Relaxed structures from a DFT study of the aqueous cleavage of the P-O bond of PO(OH)2-OSi(OH)3 (a cluster model of phosphosilicate glass) by HF2⁻; 3 further explicit waters

They can include metastable forms and fragments. Learned potentials proposed many of the starting structures.

The reactants' complex (2 F, 12 H, 10 O, 1 P and 1 Si atoms, charge -1, singlet), relaxed in B3LYP-D4 in a continuum of water:
26
pbc="F F F"
O 2.092 0.607 -1.339
P 0.637 0.951 -1.304
O 0.436 2.463 -1.72
O -0.296 0.082 -2.132
O 0.15 0.915 0.213
Si -0.997 0.351 1.241
O -2.259 1.386 1.109
O -0.366 0.448 2.736
O -1.498 -1.136 0.833
F 2.182 -0.314 2.728
F 0.054 -2.227 -2.513
O 0.465 -2.811 0.059
O 2.603 -1.215 0.582
O -1.971 3.258 -0.997
H -2.192 2.641 -0.265
H -0.09 -1.185 -2.344
H -3.133 1.153 1.455
H 0.576 0.165 2.835
H -0.817 -1.827 0.622
H 0.34 -2.762 -0.919
H 1.875 -1.867 0.405
H 0.474 -3.752 0.288
H 2.489 -0.515 -0.121
H 2.382 -0.716 1.737
H -2.646 3.098 -1.675
H -0.491 2.81 -1.513

The products' complex (2 F, 12 H, 10 O, 1 P and 1 Si atoms, charge -1, singlet), relaxed in B3LYP-D4 in a continuum of water:
26
pbc="F F F"
O -1.567 -1.542 -2.019
P -2.144 -0.597 -1.024
O -2.041 0.882 -1.243
O -1.679 -1.01 0.427
O 1.908 0.376 1.916
Si 2.004 -0.677 0.679
O 1.821 0.169 -0.717
O 3.494 -1.354 0.677
O 0.92 -1.899 0.771
F -3.714 -0.903 -0.963
F 0.073 2.253 1.821
O -1.924 0.664 2.324
O 0.999 -1.193 -2.807
O 0.075 2.15 -0.588
H -0.793 1.673 -0.861
H -1.825 -0.315 1.18
H 1.559 -0.344 -1.544
H 3.724 -1.987 1.374
H -0.03 -1.662 0.673
H 1.209 1.083 1.931
H -1.196 1.329 2.178
H -2.752 1.167 2.282
H 1.001 -0.671 -3.624
H 0.041 -1.324 -2.581
H 0.797 1.464 -0.732
H 0.041 2.269 0.471

An intermediate (2 F, 12 H, 10 O, 1 P and 1 Si atoms, charge -1, singlet), relaxed in B3LYP-D4 in a continuum of water:
26
pbc="F F F"
O 1.384 -1.957 -0.304
P 1.359 -0.456 -0.833
O 1.539 0.71 0.156
O 1.393 -0.136 -2.416
O -0.32 -0.444 -0.9
Si -1.553 0.608 -0.748
O -1.909 0.9 0.815
O -2.892 -0.074 -1.415
O -1.288 2.019 -1.524
F 3.115 -0.646 -0.976
F 1.461 0.369 2.508
O -0.787 -2.969 0.832
O 0.998 3.221 -0.691
O -0.929 -0.879 2.614
H 1.503 0.513 1.471
H 2.306 -0.115 -2.748
H -0.035 -0.48 2.723
H -2.854 -0.333 -2.347
H -0.48 2.538 -1.277
H 0.497 -2.298 0.021
H -0.915 -2.277 1.525
H -1.587 -2.926 0.286
H 1.596 3.47 -1.411
H 1.333 2.349 -0.364
H -1.626 0.242 1.498
H -1.308 -0.948 3.503
